Relaxed structures from a DFT study of an adlayer of acac on Si-terminated NiSi2(111)

They can include metastable forms and reference structures, such as a clean host or a free molecule. Learned potentials proposed many of the starting structures, and made any amorphous part.

A slab (C30H42Ni36O12Si72), relaxed in rev-vdW-DF2 with the first 54 atoms held:
192
Lattice="11.5344 0 0 -5.7672 9.9891 0 0 0 32.5" pbc="T T F"
Si 0 2.22 6
Si 3.845 2.22 6
Si 7.69 2.22 6
Si -1.922 5.55 6
Si 1.922 5.55 6
Si 5.767 5.55 6
Si -3.845 8.879 6
Si 0 8.879 6
Si 3.845 8.879 6
Ni 1.922 1.11 6.785
Ni 5.767 1.11 6.785
Ni 9.612 1.11 6.785
Ni 0 4.44 6.785
Ni 3.845 4.44 6.785
Ni 7.69 4.44 6.785
Ni -1.922 7.769 6.785
Ni 1.922 7.769 6.785
Ni 5.767 7.769 6.785
Si 0 0 7.57
Si 3.845 0 7.57
Si 7.69 0 7.57
Si -1.922 3.33 7.57
Si 1.922 3.33 7.57
Si 5.767 3.33 7.57
Si -3.845 6.659 7.57
Si 0 6.659 7.57
Si 3.845 6.659 7.57
Si 1.922 1.11 9.139
Si 5.767 1.11 9.139
Si 9.612 1.11 9.139
Si 0 4.44 9.139
Si 3.845 4.44 9.139
Si 7.69 4.44 9.139
Si -1.922 7.769 9.139
Si 1.922 7.769 9.139
Si 5.767 7.769 9.139
Ni 0 0 9.924
Ni 3.845 0 9.924
Ni 7.69 0 9.924
Ni -1.922 3.33 9.924
Ni 1.922 3.33 9.924
Ni 5.767 3.33 9.924
Ni -3.845 6.659 9.924
Ni 0 6.659 9.924
Ni 3.845 6.659 9.924
Si 0 2.22 10.709
Si 3.845 2.22 10.709
Si 7.69 2.22 10.709
Si -1.922 5.55 10.709
Si 1.922 5.55 10.709
Si 5.767 5.55 10.709
Si -3.845 8.879 10.709
Si 0 8.879 10.709
Si 3.845 8.879 10.709
Si -1.887 3.298 12.298
Si 1.946 3.309 12.297
Si 5.798 3.313 12.302
Si 0.024 6.641 12.293
Si 3.874 6.645 12.296
Si -3.795 6.654 12.298
Si -5.723 9.973 12.294
Si -1.89 9.972 12.295
Si 1.939 9.963 12.296
Ni 3.87 2.197 13.031
Ni 7.715 2.188 13.032
Ni -1.883 5.517 13.02
Ni 1.941 5.536 13.035
Ni 5.818 5.551 13.029
Ni 3.878 8.867 13.009
Ni 0.042 2.193 13.055
Ni -3.797 8.871 13.054
Ni 0.019 8.851 13.055
Si 3.879 4.425 13.781
Si 7.734 4.411 13.84
Si 1.967 1.09 13.932
Si 5.785 1.084 13.87
Si 9.644 1.089 13.856
Si 0.033 4.417 13.89
Si -1.892 7.725 13.894
Si 1.961 7.761 13.854
Si 5.806 7.776 13.854
Si 3.903 8.858 15.422
Si 0.064 2.178 15.502
Si 3.877 2.213 15.484
Si 7.711 2.163 15.474
Si -1.867 5.473 15.465
Si 1.961 5.534 15.481
Si 5.848 5.559 15.462
Si 0.035 8.819 15.52
Si -3.751 8.871 15.514
Ni 3.922 4.461 16.013
Ni 5.774 1.066 16.142
Ni 9.644 1.068 16.123
Ni 7.726 4.367 16.108
Ni 2.006 7.764 16.119
Ni 5.837 7.798 16.122
Ni 2.007 1.102 16.243
Ni 0.055 4.392 16.183
Ni -1.866 7.657 16.17
Si 5.709 3.297 16.945
Si 7.689 0.034 17.002
Si 0.011 0.073 17.034
Si -1.849 3.241 16.988
Si 2.033 3.41 17.023
Si 7.7 6.545 16.982
Si 3.966 6.6 16.951
Si 0.167 6.629 17.053
Si -1.812 9.857 17.076
H 3.571 8.671 18.089
H -4.451 8.518 18.179
H 7.641 3.818 18.282
O 2.553 3.904 18.593
H -1.556 5.436 18.63
O 5.407 3.228 18.72
O 0.659 6.715 18.748
O -1.52 9.348 18.74
O 7.585 0.208 18.81
O 9.777 2.955 18.764
O 7.438 6.264 18.759
O 4.256 6.431 18.752
O -0.012 0.371 18.865
H 2.328 1.072 18.97
C 3.373 8.525 19.151
H 3.782 1.957 19.341
C 7.607 3.397 19.294
H 0.069 4.055 19.326
H -1.965 7.022 19.276
C -4.584 8.444 19.261
H 0.547 2.398 19.543
C -1.483 6.066 19.529
C 3.89 7.325 19.634
C 3.107 1.188 19.741
C 8.867 3.011 19.707
C 6.324 3.072 19.663
C 7.203 7.153 19.7
C 2.427 9.394 19.66
C 2.073 3.829 19.84
C -0.081 6.396 19.817
C -5.266 9.547 19.76
C -1.923 9.917 19.885
C 0.678 3.406 19.964
H -1.974 5.596 20.38
H 3.916 4.42 20.6
H 2.71 1.521 20.7
H 5.857 1.362 20.819
C 5.869 2.457 20.935
C 2.91 4.118 20.88
H 0.35 3.44 21.004
H 10.063 1.924 21.112
C 9.312 2.719 21.094
H 6.986 5.594 21.146
H 4.864 6.195 21.136
C 0.457 6.472 21.074
C 7.276 6.653 21.101
H 1.488 6.8 21.135
C 4.098 6.969 21.066
H -1.157 8.341 21.073
C -1.648 9.314 21.088
H 0.876 9.299 21.117
C 1.961 9.483 21.071
H 4.839 2.737 21.172
C -5.468 9.921 21.189
H 7.903 0.51 21.448
H 0.663 0.957 21.361
H 4.993 9.912 21.438
H -1.761 3.629 21.521
H 3.19 6.534 21.503
H -3.213 6.708 21.452
H 8.468 2.468 21.744
H 4.393 7.839 21.663
H 2.473 8.777 21.73
H 6.517 2.72 21.779
H 6.674 7.246 21.794
H -4.92 9.262 21.87
C 2.611 3.917 22.289
C -0.207 6.15 22.323
O -1.382 5.744 22.426
C -1.954 9.877 22.398
O 3.402 1.04 22.606
O 1.522 3.532 22.74
H 4.637 4.622 22.83
C 3.739 4.172 23.277
H -2.029 7.944 23.423
H 1.489 6.962 23.46
C 0.6 6.327 23.593
C -1.69 8.977 23.589
H 4.007 3.2 23.72
H -0.603 8.931 23.769
H 0.928 5.327 23.918
H 3.373 4.815 24.09
H -0.041 6.741 24.381
H -2.168 9.406 24.478

A slab (C30H42Ni36O12Si72), relaxed in rev-vdW-DF2 with the first 54 atoms held:
192
Lattice="11.5344 0 0 -5.7672 9.9891 0 0 0 32.5" pbc="T T F"
Si 0 2.22 6
Si 3.845 2.22 6
Si 7.69 2.22 6
Si -1.922 5.55 6
Si 1.922 5.55 6
Si 5.767 5.55 6
Si -3.845 8.879 6
Si 0 8.879 6
Si 3.845 8.879 6
Ni 1.922 1.11 6.785
Ni 5.767 1.11 6.785
Ni 9.612 1.11 6.785
Ni 0 4.44 6.785
Ni 3.845 4.44 6.785
Ni 7.69 4.44 6.785
Ni -1.922 7.769 6.785
Ni 1.922 7.769 6.785
Ni 5.767 7.769 6.785
Si 0 0 7.57
Si 3.845 0 7.57
Si 7.69 0 7.57
Si -1.922 3.33 7.57
Si 1.922 3.33 7.57
Si 5.767 3.33 7.57
Si -3.845 6.659 7.57
Si 0 6.659 7.57
Si 3.845 6.659 7.57
Si 1.922 1.11 9.139
Si 5.767 1.11 9.139
Si 9.612 1.11 9.139
Si 0 4.44 9.139
Si 3.845 4.44 9.139
Si 7.69 4.44 9.139
Si -1.922 7.769 9.139
Si 1.922 7.769 9.139
Si 5.767 7.769 9.139
Ni 0 0 9.924
Ni 3.845 0 9.924
Ni 7.69 0 9.924
Ni -1.922 3.33 9.924
Ni 1.922 3.33 9.924
Ni 5.767 3.33 9.924
Ni -3.845 6.659 9.924
Ni 0 6.659 9.924
Ni 3.845 6.659 9.924
Si 0 2.22 10.709
Si 3.845 2.22 10.709
Si 7.69 2.22 10.709
Si -1.922 5.55 10.709
Si 1.922 5.55 10.709
Si 5.767 5.55 10.709
Si -3.845 8.879 10.709
Si 0 8.879 10.709
Si 3.845 8.879 10.709
Si -1.887 3.307 12.295
Si 1.944 3.311 12.297
Si 5.794 3.317 12.285
Si -3.803 6.647 12.295
Si 0.022 6.635 12.299
Si 3.854 6.64 12.298
Si -5.734 9.976 12.3
Si -1.893 9.97 12.293
Si 1.931 9.967 12.292
Ni 3.877 2.199 13.026
Ni 7.711 2.197 13.03
Ni -1.885 5.522 13.034
Ni 5.798 5.546 13.025
Ni -3.804 8.867 13.045
Ni 3.86 8.867 13.009
Ni 0.037 2.2 13.051
Ni 1.931 5.524 13.057
Ni 0.015 8.848 13.05
Si 3.87 4.42 13.813
Si 7.727 4.424 13.834
Si 5.791 7.772 13.831
Si 1.962 1.099 13.893
Si 5.789 1.077 13.859
Si 9.64 1.099 13.853
Si 0.016 4.416 13.946
Si -1.895 7.726 13.907
Si 1.944 7.749 13.868
Si 7.716 2.193 15.444
Si 5.815 5.556 15.428
Si 3.868 8.87 15.429
Si 0.052 2.203 15.523
Si 3.905 2.199 15.453
Si -1.867 5.487 15.515
Si 1.936 5.505 15.54
Si 0.027 8.817 15.531
Si -3.769 8.869 15.494
Ni 5.808 1.062 16.135
Ni 9.639 1.094 16.115
Ni 3.91 4.425 16.061
Ni 7.712 4.405 16.099
Ni 1.983 7.737 16.136
Ni 5.798 7.809 16.085
Ni 2.013 1.101 16.167
Ni -1.882 7.691 16.186
Ni 0.024 4.388 16.26
Si 5.802 3.307 16.873
Si 3.95 6.603 16.925
Si 7.732 0.005 16.966
Si 0.028 0.093 16.981
Si 2.046 3.322 17.047
Si 7.652 6.571 16.961
Si 9.515 3.244 17.116
Si 0.13 6.647 17.135
Si -1.846 9.936 17.061
H -4.23 8.677 18.084
H 3.756 8.694 18.203
O 7.644 0.151 18.742
O 2.535 3.464 18.691
H -1.72 5.497 18.671
O 4.156 6.335 18.683
O 7.299 6.322 18.694
O -1.813 9.553 18.736
O 0.099 0.497 18.779
O 9.261 3.051 18.779
H 0.136 4.178 18.944
O 0.536 6.735 18.857
C -4.487 8.566 19.135
H 4.305 2.167 19.158
H -2.107 7.128 19.235
C 3.376 8.446 19.198
H 5.9 1.412 19.277
H 0.011 2.511 19.455
H 7.02 4.115 19.523
C -1.671 6.166 19.543
C 3.714 7.155 19.61
C 7.087 7.267 19.593
C 2.368 9.301 19.632
C -5.137 9.676 19.662
C 4.927 1.506 19.78
C 0.402 3.49 19.759
C 4.291 0.18 19.89
C 1.867 3.429 19.865
C -0.277 6.448 19.895
C 8.682 2.906 19.986
H 9.882 1.201 20.254
C 7.525 3.55 20.31
H -2.223 5.734 20.378
H -0.056 3.79 20.701
H 5.077 1.944 20.767
C 9.422 1.969 20.883
H 2.802 5.799 20.947
H 0.799 8.704 20.919
C 1.693 9.35 20.949
C 2.584 3.384 21.026
H 3.668 3.475 20.969
H 6.384 5.86 21.015
C 3.612 6.547 20.954
C 6.89 6.827 20.988
H -2.316 8.575 20.984
C 0.49 0.034 21.101
H 7.081 0.37 21.147
C -1.773 9.518 21.058
H 4.508 5.946 21.153
C 0.192 6.465 21.181
H 0.561 1.121 21.251
H 1.242 6.67 21.334
H -1.31 2.473 21.442
H -3.659 6.679 21.47
H 5.268 9.713 21.482
H 8.764 1.5 21.614
C 6.866 3.601 21.608
H 6.332 7.558 21.58
O 5.716 4.081 21.668
H -4.497 9.538 21.694
H 3.454 7.278 21.754
H 2.333 9.019 21.775
C 2.01 3.251 22.359
O -1.81 6.033 22.439
C -0.581 6.21 22.388
C -1.444 9.976 22.403
O 0.827 2.942 22.59
O 5.17 0.854 22.665
C 7.529 3.201 22.906
H 8.6 3.436 22.931
H 7.379 2.125 23.09
H -2.494 8.288 23.325
H 3.457 4.46 23.424
H 3.796 2.741 23.452
C 2.973 3.474 23.504
C -2.224 9.332 23.536
H 1.189 6.646 23.611
H 7.014 3.737 23.713
C 0.211 6.149 23.679
H -3.155 9.906 23.687
H 0.38 5.085 23.918
H 2.446 3.382 24.461
H -0.38 6.587 24.494
H -1.643 9.395 24.465

A slab (C35H49Ni36O14Si72), relaxed in rev-vdW-DF2 with the first 54 atoms held:
206
Lattice="11.5344 0 0 -5.7672 9.9891 0 0 0 32.5" pbc="T T F"
Si 0 2.22 6
Si 3.845 2.22 6
Si 7.69 2.22 6
Si -1.922 5.55 6
Si 1.922 5.55 6
Si 5.767 5.55 6
Si -3.845 8.879 6
Si 0 8.879 6
Si 3.845 8.879 6
Ni 1.922 1.11 6.785
Ni 5.767 1.11 6.785
Ni 9.612 1.11 6.785
Ni 0 4.44 6.785
Ni 3.845 4.44 6.785
Ni 7.69 4.44 6.785
Ni -1.922 7.769 6.785
Ni 1.922 7.769 6.785
Ni 5.767 7.769 6.785
Si 0 0 7.57
Si 3.845 0 7.57
Si 7.69 0 7.57
Si -1.922 3.33 7.57
Si 1.922 3.33 7.57
Si 5.767 3.33 7.57
Si -3.845 6.659 7.57
Si 0 6.659 7.57
Si 3.845 6.659 7.57
Si 1.922 1.11 9.139
Si 5.767 1.11 9.139
Si 9.612 1.11 9.139
Si 0 4.44 9.139
Si 3.845 4.44 9.139
Si 7.69 4.44 9.139
Si -1.922 7.769 9.139
Si 1.922 7.769 9.139
Si 5.767 7.769 9.139
Ni 0 0 9.924
Ni 3.845 0 9.924
Ni 7.69 0 9.924
Ni -1.922 3.33 9.924
Ni 1.922 3.33 9.924
Ni 5.767 3.33 9.924
Ni -3.845 6.659 9.924
Ni 0 6.659 9.924
Ni 3.845 6.659 9.924
Si 0 2.22 10.709
Si 3.845 2.22 10.709
Si 7.69 2.22 10.709
Si -1.922 5.55 10.709
Si 1.922 5.55 10.709
Si 5.767 5.55 10.709
Si -3.845 8.879 10.709
Si 0 8.879 10.709
Si 3.845 8.879 10.709
Si -1.885 3.323 12.278
Si 1.932 3.287 12.292
Si 5.781 3.318 12.286
Si -3.811 6.646 12.287
Si 0.01 6.643 12.277
Si 3.855 6.64 12.313
Si -5.735 9.949 12.3
Si -1.9 9.957 12.285
Si 1.954 9.979 12.287
Ni 0.022 2.177 13.043
Ni 3.854 2.173 13.048
Ni 7.719 2.237 13.011
Ni -1.9 5.54 13.049
Ni 1.893 5.504 13.042
Ni 5.815 5.537 13.033
Ni 0.028 8.862 13.039
Ni -3.797 8.853 13.06
Ni 3.861 8.861 13.076
Si 3.863 4.429 13.729
Si 5.814 1.104 13.797
Si 1.93 1.067 13.933
Si 9.626 1.107 13.86
Si -0.01 4.376 13.924
Si 7.732 4.437 13.93
Si -1.883 7.744 13.938
Si 1.926 7.718 13.869
Si 5.818 7.75 13.865
Si 7.785 2.25 15.387
Si 0.024 8.852 15.431
Si 0.018 2.135 15.486
Si 3.863 2.174 15.476
Si -1.854 5.537 15.453
Si 1.873 5.465 15.486
Si 5.842 5.515 15.504
Si -3.73 8.816 15.548
Si 3.907 8.765 15.509
Ni 3.861 4.443 15.938
Ni 5.852 1.15 16.036
Ni 9.634 0.982 16.123
Ni 5.866 7.707 16.13
Ni 2.001 1.05 16.233
Ni -0.045 4.298 16.241
Ni 1.931 7.661 16.166
Ni 7.795 4.428 16.263
Ni -1.785 7.718 16.256
Si 1.887 9.874 16.701
Si 2.03 3.344 16.941
Si 5.645 3.347 16.906
Si 3.871 6.56 16.982
Si 5.79 9.945 16.988
Si 4.049 0.021 17.068
Si -3.694 6.595 17.087
Si 0.129 6.461 17.17
Si -1.81 3.789 17.691
O 9.459 2.063 18.056
H 7.587 3.551 18.136
H 6.083 7.878 18.244
O 2.573 3.751 18.52
O 4.14 6.29 18.634
O 4.703 0.32 18.659
H 0.561 2.246 18.704
O 5.273 3.376 18.673
O 11.099 0.099 18.766
C 8.354 1.752 18.796
O 0.474 5.877 18.793
C 7.422 2.719 18.892
O -3.513 6.629 18.867
H 2.442 1.374 18.956
H 3.147 9.678 19.053
H -1.371 7.766 19.161
H 0.269 8.4 19.191
H 7.183 0.073 19.331
O -1.923 4.312 19.336
C 6.343 8.122 19.282
H -3.562 9.683 19.254
C 8.215 0.43 19.444
C 6.194 2.918 19.494
H 2.263 7.813 19.529
C 0.702 2.822 19.628
H -0.018 3.644 19.624
C 2.617 0.601 19.708
C 2.035 3.41 19.693
C -4.086 7.457 19.739
C 5.732 9.279 19.724
C -0.451 7.8 19.767
C 4.056 0.421 19.851
C 0.07 6.452 19.946
C 3.939 6.629 19.922
H 5.713 5.516 20.234
C 2.917 7.434 20.314
H 10.112 1.951 20.363
H 8.375 0.505 20.529
H 0.533 2.206 20.502
C 9.258 3.903 20.593
H 2.143 0.812 20.667
H 3.712 4.06 20.731
H -0.647 8.25 20.733
C 2.734 3.62 20.849
H 7.97 5.497 20.76
C 4.98 6.063 20.832
H 5.819 0.196 20.978
C 4.74 0.338 21.019
C 5.972 2.891 20.95
H -2.446 7.289 21.124
C -3.464 7.673 21.064
C 5.498 9.658 21.144
H 4.954 2.597 21.199
C 9.79 2.627 21.151
H 0.61 4.838 21.209
C 0.174 5.829 21.16
C 8.427 4.697 21.316
H -3.457 8.734 21.346
H 4.432 9.874 21.3
H 0.293 0.564 21.449
H 6.691 2.212 21.426
H 6.156 3.894 21.357
H 5.5 6.842 21.393
H 4.559 5.403 21.595
C 2.621 7.909 21.662
H 9.018 2.131 21.752
H -0.876 2.808 21.803
H 5.796 8.847 21.815
O 1.854 8.875 21.811
H -4.044 7.156 21.852
C 2.287 3.255 22.18
C 4.168 0.355 22.369
O 1.162 2.788 22.439
C -0.259 6.39 22.443
O 2.955 0.317 22.615
O -0.838 7.473 22.601
C 7.977 4.613 22.699
H 3.105 6.178 22.886
C 3.2 7.271 22.906
H 4.269 7.5 23.028
H 4.239 3.814 23.071
O 7.044 5.359 23.056
C 3.23 3.48 23.346
H 0.231 9.715 23.323
C 5.175 0.431 23.495
H 5.607 1.447 23.538
H 0.208 4.508 23.497
H 8.078 2.675 23.632
H -1.895 3.515 23.631
C 8.558 3.666 23.726
C 0.042 5.575 23.689
H 2.661 7.678 23.77
H 3.289 2.543 23.916
H 2.781 4.228 24.018
H 0.955 5.982 24.153
H 4.676 0.218 24.448
H -0.772 5.725 24.41
H 8.316 4.058 24.721

A slab (C35H49Ni36O14Si72), relaxed in rev-vdW-DF2 with the first 54 atoms held:
206
Lattice="11.5344 0 0 -5.7672 9.9891 0 0 0 32.5" pbc="T T F"
Si 0 2.22 6
Si 3.845 2.22 6
Si 7.69 2.22 6
Si -1.922 5.55 6
Si 1.922 5.55 6
Si 5.767 5.55 6
Si -3.845 8.879 6
Si 0 8.879 6
Si 3.845 8.879 6
Ni 1.922 1.11 6.785
Ni 5.767 1.11 6.785
Ni 9.612 1.11 6.785
Ni 0 4.44 6.785
Ni 3.845 4.44 6.785
Ni 7.69 4.44 6.785
Ni -1.922 7.769 6.785
Ni 1.922 7.769 6.785
Ni 5.767 7.769 6.785
Si 0 0 7.57
Si 3.845 0 7.57
Si 7.69 0 7.57
Si -1.922 3.33 7.57
Si 1.922 3.33 7.57
Si 5.767 3.33 7.57
Si -3.845 6.659 7.57
Si 0 6.659 7.57
Si 3.845 6.659 7.57
Si 1.922 1.11 9.139
Si 5.767 1.11 9.139
Si 9.612 1.11 9.139
Si 0 4.44 9.139
Si 3.845 4.44 9.139
Si 7.69 4.44 9.139
Si -1.922 7.769 9.139
Si 1.922 7.769 9.139
Si 5.767 7.769 9.139
Ni 0 0 9.924
Ni 3.845 0 9.924
Ni 7.69 0 9.924
Ni -1.922 3.33 9.924
Ni 1.922 3.33 9.924
Ni 5.767 3.33 9.924
Ni -3.845 6.659 9.924
Ni 0 6.659 9.924
Ni 3.845 6.659 9.924
Si 0 2.22 10.709
Si 3.845 2.22 10.709
Si 7.69 2.22 10.709
Si -1.922 5.55 10.709
Si 1.922 5.55 10.709
Si 5.767 5.55 10.709
Si -3.845 8.879 10.709
Si 0 8.879 10.709
Si 3.845 8.879 10.709
Si 3.873 0.014 12.29
Si -1.893 3.305 12.289
Si 1.955 3.318 12.286
Si 5.783 3.328 12.276
Si 0.025 6.63 12.317
Si 3.88 6.628 12.286
Si -3.799 6.655 12.298
Si -5.715 9.986 12.286
Si 1.932 9.967 12.283
Ni 0.051 2.206 13.047
Ni 7.69 2.199 13.027
Ni -1.902 5.504 13.039
Ni 5.811 5.543 13.025
Ni 3.887 8.865 13.001
Ni 3.871 2.236 13.065
Ni 1.98 5.511 13.073
Ni -3.793 8.894 13.061
Ni 0.003 8.874 13.06
Si 9.641 1.113 13.771
Si 1.959 7.75 13.77
Si 5.814 7.763 13.826
Si 5.752 1.104 13.903
Si 0.043 4.429 13.906
Si 7.704 4.411 13.912
Si -1.908 7.72 13.882
Si 1.978 1.127 13.961
Si 3.914 4.429 13.987
Si 7.612 2.165 15.399
Si 5.84 5.592 15.433
Si 3.919 8.857 15.384
Si 0.076 2.227 15.481
Si 3.89 2.25 15.53
Si -1.911 5.437 15.493
Si 2.032 5.484 15.547
Si -0.025 8.745 15.498
Si -3.786 8.887 15.508
Ni 9.622 1.123 16.001
Ni 1.99 7.723 16
Ni 5.834 7.809 16.086
Ni 5.698 0.923 16.18
Ni 7.637 4.343 16.222
Ni 0.085 4.419 16.202
Ni -1.928 7.607 16.151
Ni 1.974 1.155 16.268
Ni 4.017 4.453 16.341
Si 2.029 9.901 16.725
Si -1.845 3.286 16.928
Si -0.061 0.126 16.95
Si 0.138 6.632 17.023
Si 3.924 6.764 16.996
Si 7.684 6.543 17.08
Si -1.993 9.764 17.064
Si 2.061 3.499 17.274
Si 5.788 3.674 17.667
H 7.692 2.565 17.768
H 6.458 8.39 18.128
O 5.562 1.848 18.218
O 3.708 7.552 18.505
C 7.782 1.907 18.643
O 11.23 0.434 18.732
O 9.69 3.069 18.678
H -1.525 5.54 18.733
O 0.677 6.831 18.667
O -1.93 9.285 18.734
C 6.584 1.297 18.901
H 0.029 4.216 18.934
O 7.566 6.48 18.88
H 1.91 1.142 19
O 2.464 3.95 18.964
H 3.494 1.833 19.094
O 6.285 4.134 19.236
C 6.593 8.514 19.209
H 0.807 9.187 19.218
C 8.892 2.273 19.359
H -1.97 7.112 19.391
H 0.194 2.566 19.475
C -1.415 6.195 19.608
C 2.784 1.219 19.659
H 5.386 5.973 19.741
C -5.5 9.685 19.675
C 6.449 0.137 19.787
C 0.305 3.609 19.802
H 3.791 5.29 19.767
C -0.021 6.604 19.805
C 3.851 7.378 19.825
C 7.186 7.403 19.75
C -2.354 9.905 19.864
C 1.698 3.889 20.089
H 3.036 9.249 20.062
C 4.407 6.08 20.213
H 5.487 0.088 20.284
H 4.281 3.036 20.261
C 6.265 3.706 20.529
H -1.827 5.712 20.495
H 7.228 0.167 20.559
H 2.528 1.693 20.606
C 3.454 8.412 20.616
H -0.342 3.808 20.654
H 9.768 1 20.758
C 9.19 1.927 20.761
C 5.089 2.93 20.98
H 8.124 4.602 20.969
C 0.562 6.812 21.019
H 1.613 7.083 21.028
C 0.339 0.228 21.06
H 0.211 1.312 21.101
H 5.335 1.868 21.112
H -1.406 8.475 21.084
C -2.01 9.381 21.076
C 7.366 7.151 21.199
H 8.28 1.713 21.327
H 9.783 2.684 21.282
H 4.504 5.939 21.29
C 2.184 4.044 21.354
C 7.279 4.043 21.369
H 1.312 0.009 21.51
H 3.224 4.284 21.51
H 6.785 6.27 21.501
H -3.121 6.935 21.456
H 5.345 9.762 21.706
H -4.495 8.017 21.78
H 4.786 3.239 21.987
C 3.345 8.534 22.061
C -0.108 6.677 22.306
C 3.642 0.09 22.365
O -1.337 6.556 22.448
O 2.623 9.436 22.519
O 2.793 0.955 22.612
C 1.439 3.755 22.585
O 0.237 3.46 22.652
C 7.318 3.661 22.796
H 5.157 7.562 22.793
H 3.679 6.619 23.031
C 4.089 7.64 23.035
H -0.084 9.693 22.986
H -2.111 3.933 23.232
O 6.495 2.897 23.311
H 1.672 6.181 23.432
C -1.102 9.71 23.409
C 0.758 6.775 23.537
C 8.439 4.244 23.619
H 8.443 5.343 23.572
H 1.072 7.821 23.684
H 3.134 4.429 23.815
H -1.322 8.698 23.784
C 2.269 3.749 23.854
H 2.663 2.727 23.974
H 3.966 8.056 24.042
H 4.626 0.445 24.23
H 0.192 6.436 24.412
H 8.336 3.907 24.657
H 1.635 3.983 24.717
